Relaxed point defects in MgSiN2 (Pna21)

Each is one defect in a periodic cell, named by the atoms that it adds and removes. Nearby atoms may have rearranged, and its site needn't be the most stable one. Unless it was free, the lattice is the bulk crystal's, which may come from another functional.

One N vacancy (Mg16N31Si16, charge +3), loosely relaxed in r2SCAN:
63
Lattice="-5.2717 -6.4536 4.9853 5.2717 -6.4536 4.9853 -5.2717 6.4536 4.9853" pbc="T T T"
N 0.584 -2.22 2.048
N -2.052 -1.002 2.05
Si -0.359 -0.826 2.5
N -2.852 -2.607 4.23
N -0.252 -0.604 4.221
N 2.066 -5.456 4.541
N -3.205 -5.445 4.541
N -0.57 -4.251 4.538
N -3.22 1.007 4.541
Mg 0.447 -2.423 4.912
Mg -2.18 -0.778 4.896
Mg -4.825 4.028 4.939
Si -4.892 -5.644 4.992
Si 0.399 -5.629 4.999
Si -2.254 -4.046 4.957
Si 3 -4.031 4.99
Si -4.903 0.822 4.952
Si -2.285 2.427 4.993
N -4.998 -5.866 6.709
N 0.264 -5.872 6.703
N -2.386 -3.855 6.718
N 2.876 -3.841 6.726
N -5.007 0.62 6.708
N -2.404 2.602 6.716
N 0.56 -2.226 7.028
N -7.378 -0.994 7.005
N -2.042 -0.983 7.016
N 0.571 -8.7 7.114
N -2.063 -7.464 7.05
Mg -3.092 -5.687 7.441
Mg 2.176 -5.694 7.426
Mg -0.345 -4.077 7.411
Mg -3.076 0.798 7.436
Mg -5.702 2.503 7.418
Si -3.011 -8.88 7.489
Si 2.3 -8.864 7.479
Si -0.391 -7.258 7.482
Mg -5.846 -4.238 7.475
Si -0.319 -0.785 7.483
Si -2.565 -2.459 7.593
Si -5.921 -0.441 7.592
N -2.89 -9.071 9.215
N -0.272 -7.054 9.216
N -8.17 -2.599 9.213
N -2.903 -2.595 9.224
N -5.542 -0.635 9.208
N -0.248 -0.608 9.202
N -0.574 -10.685 9.547
Mg 0.427 -8.925 9.466
N -3.218 -5.44 9.526
N -5.847 -4.205 9.526
N -0.585 -4.221 9.517
Mg -2.212 -7.248 9.871
Si -4.903 -5.64 9.962
Si -2.262 -4.074 9.993
Mg -4.843 -2.441 9.991
Mg -7.519 -0.805 9.979
Mg -2.16 -0.747 9.954
N -5.033 -5.824 11.687
N -2.369 -3.838 11.703
Mg -3.167 -5.592 12.409
Mg -5.774 -4.055 12.374
Si -3.037 -8.891 12.487

One N vacancy (Mg16N31Si16, charge -3), loosely relaxed in r2SCAN:
63
Lattice="-5.2717 -6.4536 4.9853 5.2717 -6.4536 4.9853 -5.2717 6.4536 4.9853" pbc="T T T"
N -2.055 -0.983 2.016
N 0.562 -2.196 2.066
Si -0.384 -0.78 2.518
N -2.877 -2.614 4.171
N -0.279 -0.627 4.257
N 2.085 -5.406 4.516
N -0.557 -4.206 4.495
N -3.213 0.955 4.548
N -3.208 -5.413 4.583
Si 0.382 -5.642 4.925
Mg 0.461 -2.431 4.947
Si -4.887 -5.594 5.033
Si -2.241 -4.013 4.982
Si 3.021 -3.993 4.996
Mg -4.815 -2.302 5.044
Mg -2.227 -0.841 5.035
Si -4.91 0.759 4.983
Si -2.292 2.367 5.029
Mg -4.859 4.018 4.957
N 0.271 -5.821 6.657
N -2.303 -3.852 6.703
N 2.822 -3.843 6.718
N -5.085 0.524 6.683
N -5.039 -5.777 6.768
N -2.439 2.584 6.759
N 0.589 -8.674 6.941
N -2.063 -7.473 6.924
N 0.535 -2.248 7.068
N -1.978 -0.945 7.117
N -7.562 -0.914 7.223
Si -5.695 -1.206 7.328
Si 2.266 -8.858 7.44
Si -0.372 -7.259 7.379
Mg 2.184 -5.666 7.421
Mg -3.063 -5.648 7.408
Mg -0.439 -4.033 7.448
Si -3.077 -2.386 7.422
Mg -3.177 0.717 7.416
Mg -5.706 2.379 7.384
Si -3.009 -8.845 7.471
Mg -5.727 -3.828 7.469
Si -0.321 -0.79 7.532
N -0.275 -7.021 9.073
N -2.876 -9.013 9.21
N -2.765 -2.601 9.228
N -5.47 -0.603 9.153
N -8.222 -2.686 9.253
N -0.191 -0.584 9.264
N -0.556 -10.649 9.534
N -3.201 -5.469 9.535
N -0.547 -4.249 9.545
N -5.887 -4.293 9.619
Mg -4.801 -2.448 9.709
Mg -7.431 -0.807 9.721
Mg -2.173 -0.768 9.851
Si -4.898 -5.659 10.008
Si -2.243 -4.04 9.97
Mg -2.074 -7.277 10.091
N -4.986 -5.818 11.74
N -2.364 -3.841 11.699
Mg -5.736 -3.994 12.375
Si -3.048 -8.872 12.516
Mg -3.101 -5.585 12.463

One N vacancy (Mg16N31Si16, charge -1), loosely relaxed in r2SCAN:
63
Lattice="-5.2717 -6.4536 4.9853 5.2717 -6.4536 4.9853 -5.2717 6.4536 4.9853" pbc="T T T"
N 0.568 -2.217 2.062
N -2.037 -0.976 2.085
Si -0.327 -0.762 2.678
N -2.916 -2.614 4.224
N -3.135 -5.435 4.434
N -0.321 -0.746 4.444
N 2.055 -5.447 4.54
N -0.559 -4.223 4.545
N -3.224 1 4.539
Si 3.008 -4.02 4.935
Mg -4.853 -2.457 4.926
Mg -4.817 4.063 4.94
Si 0.371 -5.641 4.985
Si -4.853 -5.447 4.971
Si -2.253 -4.035 4.97
Mg 0.453 -2.486 5.015
Mg -2.242 -0.821 4.986
Si -4.909 0.809 4.988
Si -2.27 2.407 4.976
N 0.256 -5.825 6.716
N -2.389 -3.856 6.714
N 2.936 -3.859 6.688
N -5.014 0.609 6.717
N -2.404 2.618 6.697
N 0.587 -8.643 6.981
N -2.075 -7.447 7.021
N -4.694 -2.24 7.047
N -7.318 -1.02 7.002
N 0.588 -2.242 7.103
N -2.054 -1 7.088
Mg -3.277 -5.705 7.323
Mg -5.646 -4.195 7.326
Mg 2.197 -5.664 7.418
Mg -0.474 -4.037 7.448
Mg -3.075 0.8 7.437
Mg -5.72 2.451 7.419
Si -3.027 -8.865 7.476
Si 2.273 -8.847 7.475
Si -0.377 -7.253 7.462
Si -3.001 -2.424 7.49
Si -5.638 -0.822 7.473
Si -0.346 -0.79 7.528
N -2.931 -9.049 9.208
N -0.257 -7.071 9.199
N -8.136 -2.616 9.203
N -2.876 -2.611 9.217
N -5.529 -0.612 9.203
N -0.645 -10.605 9.322
N -0.212 -0.541 9.261
N -3.233 -5.459 9.515
N -5.852 -4.271 9.519
N -0.58 -4.23 9.541
Mg -2.2 -7.244 9.87
Mg -4.828 -2.445 9.854
Mg -7.468 -0.779 9.884
Mg -2.142 -0.773 9.94
Si -4.923 -5.702 9.985
Si -2.277 -4.046 9.97
N -4.998 -5.833 11.723
N -2.382 -3.828 11.696
Mg -5.713 -3.992 12.294
Mg -3.062 -5.662 12.361
Si -2.974 -8.889 12.462

One N vacancy (Mg16N31Si16, charge +2, atomic moments summing to 0.4 μB), loosely relaxed in r2SCAN:
63
Lattice="-5.2717 -6.4536 4.9853 5.2717 -6.4536 4.9853 -5.2717 6.4536 4.9853" pbc="T T T"
N -2.056 -1.004 2.047
N 0.58 -2.221 2.051
Si -0.365 -0.817 2.498
N -2.859 -2.605 4.231
N -0.254 -0.608 4.222
N 2.063 -5.452 4.543
N -3.21 -5.447 4.539
N -0.574 -4.244 4.542
N -3.217 1.009 4.538
Mg -4.839 -2.454 4.602
Mg 0.446 -2.427 4.914
Mg -2.182 -0.777 4.907
Mg -4.825 4.026 4.937
Si -4.896 -5.647 4.99
Si 0.389 -5.63 4.998
Si -2.26 -4.046 4.966
Si 3.003 -4.032 4.991
Si -4.9 0.823 4.964
Si -2.277 2.425 4.989
N -5.008 -5.851 6.713
N 0.261 -5.85 6.713
N -2.391 -3.854 6.717
N 2.894 -3.839 6.725
N -5.006 0.618 6.711
N -2.393 2.607 6.716
N -2.06 -7.461 7.04
N 0.567 -2.228 7.026
N -7.359 -1.005 7.016
N -2.056 -0.988 7.021
N 0.57 -8.69 7.102
Mg -3.091 -5.684 7.432
Mg 2.19 -5.675 7.421
Mg -5.773 -4.128 7.446
Mg -0.4 -4.044 7.42
Mg -3.076 0.801 7.431
Mg -5.712 2.473 7.42
Si -3.008 -8.875 7.485
Si 2.289 -8.865 7.481
Si -0.385 -7.253 7.483
Si -2.779 -2.436 7.542
Si -0.341 -0.802 7.483
Si -5.796 -0.607 7.544
N -2.887 -9.068 9.213
N -0.272 -7.05 9.216
N -8.168 -2.602 9.212
N -2.907 -2.601 9.225
N -5.534 -0.631 9.218
N -0.253 -0.613 9.205
N -0.573 -10.684 9.54
N -3.216 -5.445 9.525
N -5.844 -4.21 9.526
N -0.583 -4.22 9.527
Mg -2.208 -7.247 9.886
Mg -2.172 -0.765 9.937
Si -4.903 -5.642 9.965
Si -2.266 -4.061 9.987
Mg -4.837 -2.439 9.981
Mg -7.497 -0.798 9.95
N -5.027 -5.837 11.693
N -2.378 -3.841 11.704
Mg -3.127 -5.626 12.408
Mg -5.751 -4.047 12.384
Si -3.028 -8.888 12.479

One N vacancy (Mg16N31Si16, charge -2, atomic moments summing to 0.3 μB), loosely relaxed in r2SCAN:
63
Lattice="-5.2717 -6.4536 4.9853 5.2717 -6.4536 4.9853 -5.2717 6.4536 4.9853" pbc="T T T"
N -2.053 -0.997 2.027
N 0.568 -2.198 2.052
Si -0.378 -0.784 2.509
N -2.866 -2.622 4.206
N -0.269 -0.621 4.244
N 2.092 -5.426 4.518
N -0.543 -4.238 4.473
N -3.209 0.973 4.543
N -3.219 -5.418 4.579
Si 0.391 -5.658 4.931
Mg 0.442 -2.44 4.938
Mg -4.859 4.033 4.941
Si -4.899 -5.596 5.031
Si -2.215 -4.041 4.988
Si 3.01 -3.999 4.999
Mg -2.2 -0.824 4.992
Si -4.902 0.769 4.984
Si -2.285 2.396 5.005
Mg -4.787 -2.326 5.107
N 0.308 -5.857 6.666
N -2.188 -3.921 6.707
N 2.841 -3.813 6.723
N -5.063 0.535 6.69
N -2.427 2.592 6.74
N -5.038 -5.787 6.759
N 0.592 -8.688 6.97
N -2.052 -7.47 6.965
N 0.528 -2.237 7.056
N -2.039 -1.006 7.078
Si -0.357 -7.273 7.417
Mg 2.226 -5.661 7.413
Mg -3.065 -5.646 7.408
Mg -5.679 -3.804 7.428
Si -3.025 -2.522 7.412
Si -5.788 -1.023 7.366
Mg -3.142 0.726 7.409
Mg -5.704 2.391 7.375
Si -3.011 -8.852 7.471
Si 2.271 -8.867 7.466
Mg -0.362 -4.062 7.459
Si -0.373 -0.799 7.506
N -0.262 -7.053 9.128
N -2.89 -9.029 9.209
N -8.212 -2.646 9.236
N -2.796 -2.618 9.218
N -5.498 -0.624 9.152
N -0.226 -0.573 9.238
N -3.213 -5.461 9.532
N -0.557 -10.625 9.568
N -5.877 -4.252 9.556
N -0.55 -4.249 9.554
Mg -4.794 -2.446 9.793
Mg -7.452 -0.792 9.801
Mg -2.182 -0.788 9.866
Mg -2.145 -7.252 10.017
Si -4.914 -5.64 9.985
Si -2.25 -4.047 9.976
N -5.055 -5.808 11.718
N -2.37 -3.845 11.704
N -2.313 -7.327 12.149
Mg -5.749 -3.983 12.419
Si -3.06 -8.844 12.497
Mg -3.163 -5.569 12.459

One N vacancy (Mg16N31Si16, charge -4, atomic moments summing to 0.4 μB), loosely relaxed in r2SCAN:
63
Lattice="-5.2717 -6.4536 4.9853 5.2717 -6.4536 4.9853 -5.2717 6.4536 4.9853" pbc="T T T"
N -2.063 -0.987 2.007
N 0.557 -2.212 2.069
Si -0.391 -0.793 2.506
N -2.866 -2.605 4.163
N -0.281 -0.624 4.243
N 2.064 -5.415 4.535
N -0.558 -4.197 4.521
N -3.206 0.951 4.534
N -3.218 -5.39 4.575
Mg -4.857 4.004 4.949
Si -4.894 -5.606 5.011
Si 0.363 -5.642 4.978
Si -2.247 -3.996 5.004
Si 3.007 -4.006 4.983
Mg -4.806 -2.375 5.004
Mg 0.459 -2.423 4.956
Mg -2.232 -0.843 5.044
Si -4.904 0.766 4.989
Si -2.294 2.368 5.02
N -5.051 -5.816 6.737
N 0.269 -5.801 6.718
N -2.314 -3.805 6.708
N 2.844 -3.837 6.707
N -5.068 0.587 6.681
N -2.44 2.587 6.751
N -2.082 -7.457 6.932
N 0.578 -8.667 6.974
N 0.507 -2.285 7.063
N -1.952 -0.942 7.093
Si 2.263 -8.86 7.437
Si -0.396 -7.25 7.405
Mg 2.196 -5.653 7.416
Mg -3.088 -5.603 7.393
Mg -5.697 -3.847 7.433
Si -5.247 -1.272 7.36
Mg -3.174 0.689 7.428
Mg -5.71 2.373 7.416
Si -3.007 -8.841 7.472
Mg -0.476 -4.02 7.456
Si -3.187 -2.321 7.451
Si -0.312 -0.802 7.505
N -0.285 -7.042 9.112
N -2.876 -9.01 9.215
N -8.226 -2.699 9.238
N -5.496 -0.583 9.247
N -0.184 -0.604 9.243
N -2.773 -2.6 9.251
N -0.593 -10.691 9.482
N -3.203 -5.458 9.528
N -0.553 -4.253 9.533
N -5.886 -4.281 9.611
Mg -7.444 -0.801 9.628
Mg -4.796 -2.426 9.731
Mg -2.176 -0.772 9.831
Si -4.897 -5.654 9.997
Si -2.243 -4.036 9.97
Mg -2.062 -7.276 10.172
N -4.992 -5.811 11.723
N -2.36 -3.841 11.703
N -2.385 -7.371 12.195
Mg -3.103 -5.592 12.449
Mg -5.747 -4.003 12.352
Si -3.068 -8.86 12.493

One Si vacancy (Mg16N32Si15, charge -4), loosely relaxed in r2SCAN:
63
Lattice="-5.2717 -6.4536 4.9853 5.2717 -6.4536 4.9853 -5.2717 6.4536 4.9853" pbc="T T T"
N 0.542 -2.242 2.061
N -2.087 -1.043 2.074
Si -0.383 -0.786 2.558
N -2.858 -2.641 4.211
N -0.328 -0.676 4.318
N -0.46 -4.184 4.541
N -3.222 1.002 4.523
N -2.883 -5.511 4.649
N 2.078 -5.429 4.55
Mg -4.786 -2.45 4.903
Mg 0.421 -2.416 4.944
Mg -2.225 -0.811 4.927
Si 0.401 -5.634 4.985
Si -2.176 -4.064 4.983
Si 2.998 -3.946 4.966
Si -4.904 0.814 4.985
Si -2.258 2.412 4.984
Mg -4.837 4.069 4.955
N 0.263 -5.852 6.719
N -2.311 -3.779 6.719
N 2.812 -3.832 6.714
N -5.009 0.614 6.717
N -2.409 2.6 6.722
Mg -3.192 -5.665 6.93
N 0.572 -8.696 7.029
N -2.044 -7.503 7.012
N -5.111 -5.829 6.978
N -4.681 -2.209 7.023
N 0.59 -2.236 6.959
N -7.327 -1.007 7.047
N -2.108 -0.983 6.981
Mg -5.724 -4.038 7.111
Mg 2.246 -5.669 7.392
Mg -0.422 -4.007 7.441
Mg -5.745 2.424 7.426
Si -3.043 -8.869 7.487
Si 2.259 -8.902 7.474
Si -0.375 -7.284 7.474
Si -2.989 -2.399 7.492
Si -5.634 -0.817 7.481
Si -0.388 -0.839 7.49
Mg -3.069 0.784 7.456
N -0.277 -0.797 9.117
N -3.007 -8.998 9.204
N -0.249 -7.062 9.206
N -8.18 -2.632 9.209
N -2.89 -2.609 9.225
N -5.467 -0.631 9.205
N -0.68 -10.408 9.542
N -3.224 -5.457 9.488
N -5.868 -4.218 9.515
N -0.58 -4.239 9.548
Mg -2.22 -7.223 9.888
Si -4.919 -5.653 9.925
Mg -4.808 -2.47 9.9
Mg -7.43 -0.84 9.882
Si -2.297 -4.07 9.96
Mg -2.008 -0.687 9.955
N -5.035 -5.838 11.681
N -2.414 -3.891 11.707
Si -3.036 -8.87 12.46
Mg -5.737 -4.075 12.543
Mg -3.209 -5.692 12.645

One Si vacancy (Mg16N32Si15, charge -3, atomic moments summing to 0.7 μB), loosely relaxed in r2SCAN:
63
Lattice="-5.2717 -6.4536 4.9853 5.2717 -6.4536 4.9853 -5.2717 6.4536 4.9853" pbc="T T T"
N 0.556 -2.252 2.04
N -2.094 -1.04 2.044
Si -0.413 -0.866 2.519
N -2.846 -2.624 4.205
N -0.299 -0.621 4.251
N -0.464 -4.171 4.544
N -3.22 0.999 4.522
N 2.073 -5.429 4.552
N -2.898 -5.504 4.667
Mg -4.778 -2.446 4.916
Mg 0.428 -2.396 4.942
Mg -2.209 -0.796 4.93
Mg -4.835 4.038 4.934
Si 0.393 -5.629 4.982
Si -2.178 -4.051 4.983
Si 2.994 -3.962 4.982
Si -4.905 0.81 4.981
Si -2.255 2.407 4.976
N 0.246 -5.856 6.714
N -2.315 -3.769 6.718
N 2.794 -3.84 6.725
N -5.008 0.617 6.714
N -2.385 2.598 6.715
Mg -3.123 -5.66 6.93
N 0.567 -8.706 7.033
N -2.049 -7.504 7.01
N -5.104 -5.834 6.968
N -4.674 -2.199 7.025
N 0.582 -2.212 6.972
N -7.328 -1.005 7.047
N -2.091 -0.973 6.99
Mg -5.747 -3.987 7.147
Mg 2.205 -5.673 7.393
Mg -0.42 -4.003 7.428
Mg -5.744 2.415 7.427
Si -3.024 -8.88 7.485
Si 2.255 -8.908 7.468
Si -0.378 -7.288 7.476
Si -2.987 -2.389 7.49
Si -5.633 -0.811 7.481
Si -0.386 -0.824 7.537
Mg -3.073 0.791 7.451
N -2.994 -9.011 9.203
N -0.247 -7.068 9.205
N -8.174 -2.633 9.207
N -2.904 -2.615 9.221
N -0.294 -0.79 9.179
N -5.472 -0.627 9.205
N -3.233 -5.456 9.472
N -5.863 -4.232 9.477
N -0.584 -4.246 9.535
N -0.662 -10.442 9.605
Mg -2.21 -7.228 9.886
Mg -4.821 -2.468 9.901
Mg -7.428 -0.84 9.874
Mg -2.085 -0.734 9.911
Si -4.906 -5.633 9.961
Si -2.295 -4.068 9.952
N -5.034 -5.837 11.702
N -2.411 -3.895 11.701
Si -3.041 -8.864 12.462
Mg -3.183 -5.686 12.641
Mg -5.731 -4.08 12.583

One interstitial N atom (Mg16N33Si16, charge +1), loosely relaxed in r2SCAN:
65
Lattice="-5.2717 -6.4536 4.9853 5.2717 -6.4536 4.9853 -5.2717 6.4536 4.9853" pbc="T T T"
N 0.555 -2.23 2.056
N -2.076 -1.013 2.071
Si -0.463 -1.001 2.669
N -2.925 -2.625 4.229
N -3.168 -5.449 4.383
N -0.309 -0.729 4.364
N -0.572 -4.243 4.532
N -3.222 0.99 4.534
N 2.053 -5.473 4.553
Si 2.997 -4.053 4.941
Mg -4.861 -2.483 4.93
Mg -4.817 4.004 4.922
Si 0.362 -5.655 4.99
Si -2.256 -4.041 4.958
Mg 0.452 -2.503 4.997
Mg -2.26 -0.821 4.977
Si -4.91 0.79 4.982
Si -2.303 2.402 5.006
N -4.838 -5.211 6.243
N 0.241 -5.838 6.721
N -2.352 -3.858 6.702
N 2.949 -3.863 6.689
N -5.021 0.613 6.711
N -2.46 2.605 6.717
N 0.571 -8.664 7.009
N -2.086 -7.456 7.031
N -4.68 -2.202 7.041
N -7.312 -1.041 7.023
N -2.064 -1.022 7.049
N 0.59 -2.261 7.052
N -5.108 -5.833 7.308
Mg 2.181 -5.659 7.413
Mg -0.428 -4.027 7.432
Mg -3.09 0.776 7.441
Mg -5.713 2.403 7.421
Si -3.026 -8.875 7.495
Si 2.233 -8.888 7.491
Si -0.377 -7.268 7.478
Si -3 -2.434 7.474
Si -0.374 -0.856 7.454
Si -5.633 -0.804 7.48
Mg -2.923 -5.624 7.551
Mg -5.741 -3.853 7.595
N -2.925 -9.072 9.215
N -0.263 -7.093 9.207
N -8.149 -2.63 9.195
N -2.89 -2.635 9.204
N -5.532 -0.622 9.21
N -0.254 -0.647 9.191
N -0.643 -10.674 9.29
N -0.584 -4.247 9.524
Si 0.393 -12.032 9.552
N -3.207 -5.488 9.605
N -5.852 -4.231 9.653
Mg -2.177 -7.298 9.924
Mg -4.801 -2.403 9.926
Mg -7.467 -0.797 9.88
Mg -2.183 -0.81 9.91
Si -4.92 -5.695 9.999
Si -2.26 -4.037 9.991
N -5.008 -5.869 11.733
N -2.371 -3.826 11.704
Mg -5.754 -3.995 12.2
Mg -3.027 -5.686 12.263
Si -2.99 -8.896 12.452

One interstitial N atom (Mg16N33Si16, charge +3), loosely relaxed in r2SCAN:
65
Lattice="-5.2717 -6.4536 4.9853 5.2717 -6.4536 4.9853 -5.2717 6.4536 4.9853" pbc="T T T"
N 0.573 -2.217 2.013
N -2.073 -1.001 2.02
Si -0.487 -1.046 2.609
N -2.893 -2.611 4.211
N -0.28 -0.613 4.222
N -3.209 -5.453 4.46
N 2.033 -5.484 4.542
N -3.248 0.978 4.522
N -0.584 -4.232 4.551
Si -2.27 -4.039 4.939
Mg 0.452 -2.45 4.932
Mg -4.835 -2.443 4.911
Mg -2.243 -0.792 4.949
Mg -4.846 3.977 4.884
Si 0.346 -5.668 4.987
Si 2.958 -4.074 4.975
Si -4.936 0.789 4.954
Si -2.327 2.382 5.001
N -4.916 -5.88 6.613
N 0.187 -5.854 6.723
N -2.403 -3.868 6.682
N 2.845 -3.863 6.701
N -5.054 0.625 6.685
N -2.444 2.58 6.718
N 0.585 -8.71 7.027
N -2.045 -7.516 6.996
N -4.692 -2.178 6.999
N 0.572 -2.206 6.994
N -7.33 -1.039 7.047
N -2.074 -1.035 7.023
N -4.44 -5.062 7.312
Mg -0.359 -3.967 7.349
Mg 2.142 -5.673 7.414
Si -0.397 -0.835 7.441
Mg -3.123 0.763 7.413
Mg -5.706 2.392 7.431
Si -2.999 -8.888 7.479
Si 2.248 -8.897 7.477
Si -0.355 -7.328 7.466
Si -3.036 -2.419 7.479
Si -5.649 -0.781 7.473
Mg -5.939 -3.629 7.63
Mg -2.396 -5.652 7.708
N -2.912 -9.096 9.197
N -0.306 -7.092 9.188
N -8.179 -2.646 9.188
N -2.923 -2.64 9.196
N -0.276 -0.654 9.183
N -5.544 -0.625 9.2
N -0.622 -4.264 9.435
N -0.604 -10.708 9.507
Si 0.386 -12.077 9.603
N -3.206 -5.494 9.613
N -5.877 -4.23 9.588
Mg -4.82 -2.413 9.948
Mg -7.476 -0.822 9.883
Mg -2.221 -0.812 9.869
Mg -2.189 -7.344 9.974
Si -4.921 -5.642 9.993
Si -2.264 -4.02 9.988
N -5.036 -5.846 11.715
N -2.346 -3.831 11.701
Mg -3.048 -5.679 12.294
Mg -5.77 -4.013 12.32
Si -3.048 -8.87 12.455

One interstitial N atom (Mg16N33Si16, charge -1), loosely relaxed in r2SCAN:
65
Lattice="-5.2717 -6.4536 4.9853 5.2717 -6.4536 4.9853 -5.2717 6.4536 4.9853" pbc="T T T"
N 0.603 -2.193 2.004
N -2.026 -1.004 1.978
Si -0.351 -0.799 2.458
N -2.804 -2.61 4.152
N -0.248 -0.613 4.192
N 2.064 -5.457 4.53
N -0.493 -4.158 4.46
N -3.2 0.986 4.533
N -3.214 -5.377 4.558
Mg -4.781 -2.506 4.728
Si 3.017 -4.031 4.944
Mg 0.465 -2.402 4.932
Mg -2.178 -0.81 4.928
Mg -4.816 4.02 4.905
Si -4.904 -5.597 4.967
Si 0.371 -5.569 5.014
Si -2.163 -4.014 4.96
Si -4.883 0.775 4.996
Si -2.265 2.41 4.979
N -4.301 -2.74 6.636
N -5.021 -5.822 6.693
N 0.349 -5.826 6.74
N -2.043 -3.911 6.681
N 2.921 -3.806 6.68
N -5.018 0.613 6.723
N -2.42 2.612 6.704
N 0.602 -8.667 6.985
N -2.043 -7.438 7.043
N 0.612 -2.215 7.029
N -2.004 -1.014 7.02
Si 2.304 -8.862 7.422
Mg 2.271 -5.662 7.391
Mg -3.056 -5.583 7.356
Mg -5.698 -4.006 7.448
Si -2.804 -2.543 7.399
Mg -3.086 0.752 7.418
Mg -5.679 2.468 7.369
Si -2.997 -8.852 7.471
Si -0.336 -7.246 7.452
Mg -0.254 -4.042 7.483
Si -0.325 -0.805 7.468
Si -5.825 -0.634 7.608
N -5.093 -2.105 7.703
N -2.793 -2.635 9.15
N -2.889 -9.048 9.195
N -0.238 -7.088 9.197
N -8.148 -2.614 9.191
N -0.196 -0.605 9.195
N -5.728 -0.419 9.328
N -0.612 -10.711 9.394
N -3.208 -5.438 9.47
N -0.532 -4.254 9.544
N -5.857 -4.261 9.568
Mg -4.842 -2.353 9.71
Mg -2.157 -0.796 9.843
Mg -2.181 -7.224 9.891
Si -4.888 -5.648 9.949
Si -2.237 -4.052 9.94
Mg -7.571 -0.767 9.962
N -5.002 -5.839 11.675
N -2.355 -3.841 11.66
N -2.184 -7.32 12.005
Mg -5.734 -4.012 12.271
Si -2.968 -8.823 12.445
Mg -3.133 -5.576 12.43

One interstitial N atom (Mg16N33Si16, charge -3), loosely relaxed in r2SCAN:
65
Lattice="-5.2717 -6.4536 4.9853 5.2717 -6.4536 4.9853 -5.2717 6.4536 4.9853" pbc="T T T"
N 0.576 -2.222 2.048
N -2.049 -0.964 1.98
Si -0.371 -0.817 2.492
N -2.877 -2.607 4.114
N -0.273 -0.641 4.24
N -3.132 -5.431 4.524
N 2.066 -5.438 4.475
N -3.264 1.029 4.527
N -0.545 -4.154 4.55
Si 0.375 -5.616 4.93
Mg -4.768 3.959 4.912
Si -4.816 -5.629 4.996
Si 3.038 -4.068 4.958
Si -2.25 -3.978 4.951
Mg -4.786 -2.376 4.98
Mg 0.485 -2.412 4.971
Si -4.968 0.794 5.02
Si -2.287 2.361 5.045
Mg -2.305 -0.818 5.113
N -3.985 -1.083 6.318
N -2.423 -3.747 6.648
N -4.97 -5.868 6.722
N 0.195 -5.809 6.663
N 2.878 -3.96 6.695
N -5.386 0.807 6.71
N -2.433 2.57 6.763
N 0.552 -8.649 6.938
N -2.093 -7.473 6.976
N -7.254 -1.112 6.962
N 0.689 -2.266 7.054
N -1.802 -0.961 7.196
Mg -3.232 0.658 7.31
Si 2.24 -8.83 7.391
Si -0.404 -7.258 7.413
Mg 2.09 -5.712 7.429
Mg -3.054 -5.592 7.379
Mg -0.499 -3.949 7.367
Si -3.175 -2.301 7.409
Si -5.473 -0.951 7.359
Si -3.013 -8.883 7.483
Si -0.177 -0.819 7.547
Mg -5.791 2.558 7.459
Mg -5.861 -4.291 7.605
N -4.956 -2.66 7.654
N -0.31 -7.044 9.115
N -5.501 -0.546 9.144
N -2.865 -9.064 9.214
N -8.071 -2.651 9.209
N -2.821 -2.549 9.186
N -0.062 -0.641 9.275
N -0.58 -4.212 9.424
N -0.533 -10.698 9.491
N -3.2 -5.435 9.476
N -5.891 -4.377 9.737
Mg -4.841 -2.476 9.697
Mg -2.096 -0.763 9.745
Mg -7.405 -0.799 9.846
Mg -2.167 -7.235 9.9
Si -2.251 -3.979 9.907
Si -4.851 -5.71 10.035
N -2.399 -3.779 11.63
N -4.768 -5.89 11.756
Mg -5.676 -4.075 12.304
Si -2.901 -8.941 12.448
Mg -2.798 -5.676 12.35

One interstitial N atom (Mg16N33Si16, charge +2, atomic moments summing to 0.7 μB), relaxed in r2SCAN:
65
Lattice="-5.2717 -6.4536 4.9853 5.2717 -6.4536 4.9853 -5.2717 6.4536 4.9853" pbc="T T T"
N 0.574 -2.267 2.025
N -2.07 -1.013 2.02
Si -0.45 -1.024 2.56
N -2.889 -2.612 4.219
N -0.258 -0.614 4.197
N -3.223 -5.456 4.48
N 2.044 -5.477 4.539
N -0.585 -4.243 4.544
N -3.23 0.983 4.53
Si -4.908 -5.64 4.689
Mg -4.83 -2.451 4.917
Mg 0.448 -2.456 4.92
Mg -2.217 -0.793 4.937
Mg -4.836 3.979 4.893
Si 0.357 -5.661 4.99
Si 2.975 -4.063 4.969
Si -2.27 -4.043 4.961
Si -4.922 0.797 4.967
Si -2.306 2.39 5.003
N -5.042 -5.999 6.554
N 0.218 -5.853 6.723
N -2.367 -3.856 6.694
N 2.859 -3.859 6.698
N -5.042 0.634 6.697
N -2.419 2.585 6.718
N 0.579 -8.695 7.04
N -2.058 -7.497 7.011
N -4.677 -2.157 7.002
N 0.571 -2.219 6.99
N -2.073 -1.026 7.016
N -7.322 -1.038 7.052
N -4.629 -5.093 7.255
Mg 2.163 -5.671 7.416
Mg -0.388 -3.988 7.372
Si -0.395 -0.838 7.429
Mg -3.107 0.77 7.412
Mg -5.718 2.394 7.435
Si -3 -8.895 7.482
Si 2.25 -8.894 7.485
Si -0.363 -7.301 7.48
Si -3.019 -2.426 7.472
Si -5.635 -0.774 7.478
Mg -5.928 -3.592 7.635
Mg -2.606 -5.641 7.655
N -2.906 -9.083 9.202
N -0.282 -7.087 9.203
N -8.168 -2.641 9.186
N -2.911 -2.643 9.197
N -0.274 -0.662 9.161
N -5.535 -0.624 9.208
N -0.603 -10.705 9.482
N -0.596 -4.25 9.468
N -3.178 -5.493 9.632
N -5.861 -4.217 9.593
Mg -7.472 -0.812 9.884
Mg -2.213 -0.816 9.865
Mg -2.176 -7.321 9.969
Si -4.899 -5.643 9.97
Si -2.254 -4.031 9.992
Mg -4.802 -2.409 9.961
N -5.036 -5.855 11.694
N -2.357 -3.83 11.709
Mg -3.062 -5.678 12.299
Mg -5.748 -4.02 12.328
Si -3.046 -8.872 12.449
